Relaxed point defects in Ba6Ca2Ru3TaO18 (P3m1)

Each is one defect in a periodic cell, named by the atoms that it adds and removes. Nearby atoms may have rearranged, and its site needn't be the most stable one. Unless it was free, the lattice is the bulk crystal's, which may come from another functional.

One interstitial He atom (Ba24Ca8HeO72Ru12Ta4), relaxed in r2SCAN with the lattice free:
121
Lattice="-11.8628 0.0014 -0.0639 17.793 10.2854 0.0234 14.7497 -5.0414 -14.6274" pbc="T T T"
Ba 2.911 -5.02 -14.638
O 19.022 -2.507 -14.612
Ba 17.721 0.147 -14.616
Ba 23.676 0.143 -14.594
O 21.969 2.675 -14.584
Ba 26.645 5.202 -14.583
O 10.409 -2.594 -14.508
O 16.369 -2.605 -14.464
O 25.266 2.539 -14.501
O 19.336 2.55 -14.453
Ru 5.906 -3.382 -13.308
Ru 11.821 -3.368 -13.291
Ru 14.796 1.767 -13.327
Ru 20.728 1.77 -13.238
O 1.424 -4.166 -12.455
Ba 14.78 -1.642 -12.462
O 7.363 -4.196 -12.42
Ba 8.858 -1.649 -12.414
O 10.332 0.966 -12.415
O 16.243 0.951 -12.415
Ba 17.757 3.497 -12.438
Ba 23.676 3.489 -12.441
O 13.489 0.863 -12.308
O 22.402 5.982 -12.273
O 5.897 -1.867 -12.192
O 11.826 -1.842 -12.185
O 19.437 0.828 -12.237
O 14.791 3.302 -12.23
O 28.326 6.002 -12.24
O 20.71 3.283 -12.115
Ca 11.821 0.081 -11.009
Ca 17.739 0.067 -10.985
Ca 20.714 5.23 -10.996
Ca 26.634 5.214 -10.967
O 17.748 2.017 -9.855
O 2.916 -3.128 -9.829
O 8.835 -3.147 -9.789
O 11.813 1.989 -9.778
O 4.222 -0.692 -9.707
O 10.149 -0.716 -9.689
Ba 8.826 1.804 -9.724
Ba 14.777 1.811 -9.689
O 13.12 4.43 -9.691
O 19.041 4.458 -9.705
Ba 17.73 6.938 -9.725
Ba 23.66 6.938 -9.653
O 7.382 -0.806 -9.595
O 13.319 -0.785 -9.562
O 16.275 4.343 -9.619
O 22.215 4.345 -9.543
Ru 2.897 -1.603 -8.733
Ru 8.825 -1.616 -8.697
Ru 11.792 3.532 -8.704
Ru 17.724 3.523 -8.734
O 7.256 2.719 -7.552
O -1.643 -2.405 -7.495
O 4.284 -2.4 -7.461
O 4.586 2.616 -7.481
O -4.312 -2.481 -7.394
O 1.62 -2.475 -7.383
Ba 5.878 0.029 -7.415
Ba 11.807 0.084 -7.394
O 13.181 2.75 -7.424
Ba 14.79 5.154 -7.382
Ba 20.702 5.162 -7.363
O 2.886 -0.144 -7.286
O 8.816 -0.147 -7.262
O 10.517 2.665 -7.344
O 11.776 5.004 -7.267
O 17.702 4.995 -7.305
Ru -2.962 -1.736 -6.061
Ru 5.927 3.379 -6.119
Ru 2.984 -1.741 -6.029
Ru 11.864 3.415 -5.998
Ba 17.789 6.958 -5.414
Ba 2.974 1.721 -5.297
Ba 8.878 1.732 -5.262
O 6.037 1.718 -5.227
O 0.12 1.757 -5.17
O 7.373 4.149 -5.183
O 9.001 6.883 -5.179
Ba 11.862 6.853 -5.244
O -1.539 -0.962 -5.09
O 4.478 4.021 -5.099
O 14.955 6.894 -5.132
O 4.382 -0.974 -5.027
O 13.247 4.203 -4.985
O 1.629 -1.057 -4.893
O -4.295 -1.047 -4.911
O 10.501 4.088 -4.868
Ca 2.998 5.15 -3.753
Ca -0.025 0.016 -3.743
Ca 5.907 0.052 -3.703
He 5.886 5.113 -3.741
Ca 8.81 5.156 -3.724
O -1.687 1.142 -2.659
O 13.192 6.267 -2.57
O 4.247 1.12 -2.55
Ba -0.033 3.5 -2.472
O 7.323 6.366 -2.466
Ba 8.883 8.623 -2.405
Ba 14.79 8.609 -2.381
O -4.514 0.98 -2.293
O 1.396 1.002 -2.294
O 10.36 6.101 -2.339
O 4.4 6.158 -2.261
O 2.744 3.518 -2.192
O 8.646 3.512 -2.166
O 11.653 8.645 -2.225
O 17.548 8.693 -2.13
Ba 5.897 3.37 -1.93
Ta -2.993 1.779 -1.477
Ta 11.82 6.917 -1.452
Ta 2.877 1.78 -1.428
Ta 5.885 6.975 -1.417
O -8.841 0.202 -0.136
O -2.902 0.209 -0.11
O 0.059 5.341 -0.142
O 6.006 5.352 -0.06
O -1.674 2.536 -0.049
O 13.172 7.664 -0.006

One interstitial H atom (Ba12Ca4HO36Ru6Ta2, net moment 0.6 μB), relaxed in r2SCAN with the lattice free:
61
Lattice="-5.941 -0.0284 0.0485 -0.0486 -10.2525 0.0616 14.759 5.1087 14.6043" pbc="T T T"
Ba -3.022 -5.203 0.108
O -1.705 -7.732 0.223
O -4.814 -2.559 0.23
Ru -3.045 -8.629 1.443
Ru -0.12 -3.464 1.43
O 1.545 0.718 2.241
O -1.507 -4.418 2.3
Ba -0.095 -6.904 2.352
O 1.256 -4.245 2.399
O -1.695 -9.373 2.506
O -3.224 -7.078 2.499
O -0.285 -1.956 2.518
Ba -3.101 -1.752 2.535
Ca 2.883 -5.172 3.691
Ca -0.052 -0.04 3.682
O 0.047 -8.406 4.945
O 3.035 -3.279 4.927
O 4.492 -6.07 4.96
O 1.544 -0.975 4.955
O 4.298 -0.816 5.033
Ba 2.941 1.703 4.997
O 1.309 -5.959 5.084
Ba -0.073 -3.477 5.117
Ru 5.884 -6.846 5.987
Ru 2.94 -1.726 5.997
O 4.52 -7.724 7.232
O 1.328 -7.628 7.33
O 5.791 -5.305 7.347
Ba 2.902 -5.201 7.328
O 1.612 -2.6 7.287
O 4.304 -2.449 7.346
Ba 5.901 -0.023 7.252
O 2.831 -0.213 7.364
Ru 5.839 -6.907 8.591
Ru 2.885 -1.782 8.662
Ba 8.851 1.715 9.296
Ba 5.859 -3.51 9.406
O 5.931 1.744 9.541
O 8.904 -3.363 9.586
O 7.362 -1.104 9.615
O 4.404 -6.208 9.684
O 7.172 -6.045 9.726
O 4.169 -0.923 9.772
Ca 8.851 -5.146 10.934
Ca 5.91 -0.026 10.938
Ba 11.891 3.465 11.891
O 10.589 -4.252 12.141
O 7.675 0.901 12.064
Ba 8.87 -1.711 12.16
O 7.491 -4.021 12.39
O 11.798 -1.672 12.434
O 10.499 1.132 12.36
O 8.783 3.471 12.452
Ta 11.871 -3.397 13.232
Ta 8.949 1.736 13.182
O 11.921 -5.015 14.609
O 10.416 -2.787 14.641
O 8.755 0.239 14.58
O 13.148 2.406 14.586
H 12.818 3.322 14.621
Ba 8.892 -5.049 14.676
